Relaxed structures: F-43m YPtSb(100) on P42/mnm MgTa2O6(100)

4 cells of YPtSb(100) on 2 of MgTa2O6(100), with [01-1] along [001]; the film is strained by +1.4% and −1.2% in the plane and +0.1% along its normal. The learned potential PET-MAD placed the film on the substrate, for up to three pairs of terminations. DFT then relaxed up to 6 Å on each side of the interface, with the rest of the substrate held and the rest of the film rigid, and the same atoms of each slab alone.

The strained slab of F-43m YPtSb(100) alone (28 Pt, 28 Sb and 28 Y atoms), relaxed in r2SCAN+rVV10:
84
Lattice="0 9.1756 0 -9.4115 0 0 0 0 35.84" pbc="T T F"
Pt -3.271 2.293 6.992
Pt -7.976 6.881 6.992
Sb -5.686 2.293 8.024
Sb -0.855 2.293 8.023
Sb -5.561 6.881 8.023
Sb -0.98 6.88 8.024
Y -7.976 0.144 8.114
Y -7.976 4.442 8.114
Y -3.27 4.732 8.114
Y -3.27 9.03 8.114
Pt -5.624 -0.001 9.742
Pt -5.624 4.586 9.742
Pt -0.918 4.587 9.741
Pt -0.918 9.174 9.742
Sb -7.977 0.004 11.345
Sb -7.976 4.581 11.345
Sb -3.271 4.592 11.345
Sb -3.271 9.169 11.345
Y -5.617 2.293 11.362
Y -0.926 2.293 11.361
Y -5.631 6.88 11.361
Y -0.911 6.88 11.362
Pt -7.977 2.292 12.982
Pt -3.271 2.292 12.982
Pt -7.977 6.88 12.982
Pt -3.271 6.88 12.982
Sb -5.625 2.291 14.621
Sb -0.92 2.291 14.621
Y -7.978 4.585 14.644
Y -3.273 4.585 14.644
Sb -5.625 6.879 14.621
Sb -0.92 6.879 14.621
Y -7.978 9.173 14.644
Y -3.273 9.173 14.644
Pt -5.624 4.586 16.268
Pt -0.918 4.586 16.268
Pt -5.624 9.174 16.268
Pt -0.918 9.174 16.268
Y -5.625 2.291 17.931
Y -0.92 2.291 17.931
Sb -7.978 4.585 17.908
Sb -3.272 4.585 17.908
Y -5.625 6.879 17.931
Y -0.92 6.879 17.931
Sb -7.978 9.173 17.908
Sb -3.272 9.173 17.908
Pt -7.977 2.292 19.554
Pt -3.271 2.292 19.554
Pt -7.977 6.88 19.554
Pt -3.271 6.88 19.554
Sb -5.625 2.291 21.194
Sb -0.92 2.291 21.194
Y -7.978 4.585 21.217
Y -3.273 4.585 21.217
Sb -5.625 6.879 21.194
Sb -0.92 6.879 21.194
Y -7.978 9.173 21.217
Y -3.273 9.173 21.217
Pt -5.624 4.586 22.841
Pt -0.918 4.586 22.841
Pt -5.624 9.174 22.841
Pt -0.918 9.174 22.841
Y -5.62 2.294 24.483
Y -0.915 2.291 24.483
Sb -7.974 4.586 24.461
Sb -3.269 4.586 24.46
Y -5.62 6.879 24.483
Y -0.914 6.881 24.483
Sb -7.975 9.174 24.46
Sb -3.268 9.174 24.461
Pt -7.975 2.294 26.105
Pt -3.269 2.295 26.105
Pt -7.975 6.883 26.105
Pt -3.27 6.882 26.105
Y -8.077 0 27.749
Y -3.166 0 27.746
Y -7.872 4.588 27.746
Y -3.371 4.588 27.749
Sb -0.917 2.208 27.776
Sb -5.62 2.377 27.781
Sb -5.623 6.796 27.776
Sb -0.915 6.965 27.781
Pt -0.915 4.583 28.875
Pt -5.621 9.171 28.875
